Relaxed surfaces of CaSiCo2O6 (C2/m)

Miller indices refer to the conventional cell with roughly a = 4.8 Å, b = 8.3 Å, c = 5.6 Å, beta = 106.3°. A slab's termination, or an adsorbate's site, needn't be the most stable one. Unless it was free, the lattice is the bulk crystal's, which may come from another functional.

A (10-1) slab (6 Ca, 12 Co, 36 O and 6 Si atoms), relaxed in r2SCAN+rVV10:
60
Lattice="6.4102 0 0 0 8.2586 0 0 0 25.5606" pbc="T T F"
O 3.947 2.89 7.544
O 3.947 5.369 7.544
O 3.945 0 7.555
Co 5.1 1.388 7.753
O 6.326 2.892 7.831
Ca 1.997 4.129 7.766
O 6.326 5.367 7.831
Co 5.1 6.87 7.753
O 6.374 0 7.939
Si 5.027 4.129 7.93
O 5.195 1.312 9.598
O 5.119 4.129 9.647
O 5.195 6.947 9.598
Si 0.03 0 9.683
Ca 3.185 0 9.661
O 1.241 1.306 9.846
Co 0.008 2.744 9.754
Co 0.008 5.514 9.754
O 1.241 6.953 9.846
O 1.29 4.129 9.974
O 0.013 0 11.499
O 0.066 2.829 11.65
O 0.066 5.43 11.65
Co 1.295 1.382 11.75
Si 1.29 4.129 11.781
Co 1.295 6.876 11.75
O 2.513 2.841 11.91
Ca 4.506 4.129 11.867
O 2.513 5.418 11.91
O 2.574 0 11.972
O 1.261 4.129 13.589
Ca 5.739 0 13.694
O 1.322 1.288 13.651
O 1.322 6.97 13.651
Si 2.545 0 13.78
Co 2.539 2.747 13.81
Co 2.539 5.511 13.81
O 3.769 1.3 13.911
O 3.769 6.958 13.911
O 3.822 4.129 14.062
O 2.545 0 15.587
O 2.594 2.824 15.715
O 2.594 5.435 15.715
Co 3.827 1.385 15.806
Co 3.827 6.874 15.806
O 5.126 0 15.913
Ca 0.65 4.129 15.899
Si 3.805 4.129 15.877
O 5.05 2.818 15.963
O 5.05 5.441 15.963
Si 5.218 0 17.631
O 3.871 4.129 17.621
O 3.919 1.237 17.729
O 3.919 7.021 17.729
Ca 1.837 0 17.794
Co 5.145 2.741 17.808
Co 5.145 5.518 17.808
O 6.298 1.24 18.017
O 6.3 4.129 18.005
O 6.298 7.019 18.017

A (131) slab (5 Ca, 10 Co, 30 O and 5 Si atoms), relaxed in r2SCAN+rVV10:
50
Lattice="6.8901 0 0 3.3379 7.4772 0 0 0 23.9168" pbc="T T F"
O 5.824 1.43 7.62
O 4.761 3.744 7.582
O 3.577 6.303 7.591
Co 3.098 4.543 7.859
Ca 5.753 5.807 7.9
Co 8.819 7.08 7.855
O 3.736 0.37 7.994
Si 4.337 2.136 7.999
O 2.68 2.694 7.993
O 8.203 5.271 8.1
O 4.39 2.099 9.724
O 3.063 4.615 9.7
O 8.828 6.993 9.694
Ca 6.734 1.519 9.751
Co 3.793 0.297 9.917
Co 2.621 2.787 9.899
Si 8.269 5.262 9.858
O 7.774 3.557 10.055
O 6.636 5.938 10.053
O 2.058 0.996 10.182
O 8.398 5.303 11.644
O 3.768 0.359 11.823
O 2.642 2.742 11.799
Si 2.116 1.019 11.958
Co 7.814 3.513 11.956
Ca 3.785 4.758 11.958
Co 6.646 6.003 11.961
O 7.353 1.68 12.094
O 4.928 6.774 12.118
O 6.061 4.213 12.273
O 2.173 1.043 13.734
O 7.823 3.578 13.864
O 6.686 5.959 13.862
Co 7.328 1.742 14
Co 4.948 6.729 14.018
Si 6.19 4.254 14.059
Ca 4.387 0.52 14.166
O 5.632 2.523 14.222
O 4.506 4.901 14.217
O 10.069 7.417 14.193
O 6.256 4.245 15.817
O 7.386 1.668 15.923
O 4.889 6.822 15.923
Si 10.122 7.38 15.918
Ca 1.816 3.709 16.017
Co 5.64 2.436 16.062
Co 4.471 4.973 16.058
O 5.297 0.609 16.297
O 3.992 3.213 16.326
O 2.809 5.772 16.335

A (001) slab (6 Ca, 12 Co, 36 O and 6 Si atoms), relaxed in r2SCAN+rVV10:
60
Lattice="4.7719 0 0 -0.0225 8.2781 0 0 0 31.2732" pbc="T T F"
Ca 3.947 1.489 7.826
O 3.276 0.023 9.24
O 0.769 1.311 9.237
O 3.133 2.83 9.244
O 3.112 5.458 9.247
O 0.85 4.121 9.25
O 0.725 6.986 9.258
Co 2.383 1.384 10.245
Co 0.012 2.779 10.237
Si 2.352 4.194 10.177
Co 4.737 5.517 10.183
Co 2.355 6.893 10.192
Si -0.01 8.233 10.26
O 1.504 0.007 11.204
O 4.012 1.305 11.188
O 1.638 2.846 11.185
O 3.866 4.128 11.175
O 1.607 5.469 11.17
O 4.001 6.966 11.2
Ca 3.237 2.673 12.928
Ca 0.837 6.777 12.925
O 2.594 1.184 14.665
O 0.059 2.479 14.667
O 2.458 3.995 14.672
O 0.196 5.319 14.665
O 2.433 6.616 14.665
O 0.061 8.133 14.668
Si 4.092 1.174 15.637
Co 1.696 2.55 15.639
Co 4.091 3.937 15.639
Si 1.695 5.313 15.637
Co 4.07 6.689 15.634
Co 1.693 8.077 15.634
O 0.818 1.164 16.608
O 3.328 2.493 16.605
O 0.956 4.01 16.608
O 3.194 5.307 16.608
O 0.931 6.631 16.601
O 3.33 8.147 16.607
Ca 2.552 3.849 18.348
Ca 0.152 7.953 18.346
O 4.172 1.043 20.086
O 1.907 2.341 20.069
O 4.16 3.66 20.073
O 1.783 5.157 20.103
O 4.296 6.499 20.098
O 1.751 7.781 20.089
Co 1.029 0.964 21.028
Si 3.4 2.393 21.013
Co 3.377 7.847 21.036
Co 1.034 3.734 21.081
Co 3.424 5.11 21.09
Si 1.037 6.433 21.097
O 2.643 1.038 22.037
O 0.136 2.325 22.033
O 2.664 3.641 22.015
O 0.278 5.169 22.027
O 2.539 6.505 22.023
O 0.257 7.797 22.029
Ca 4.236 0.859 23.447
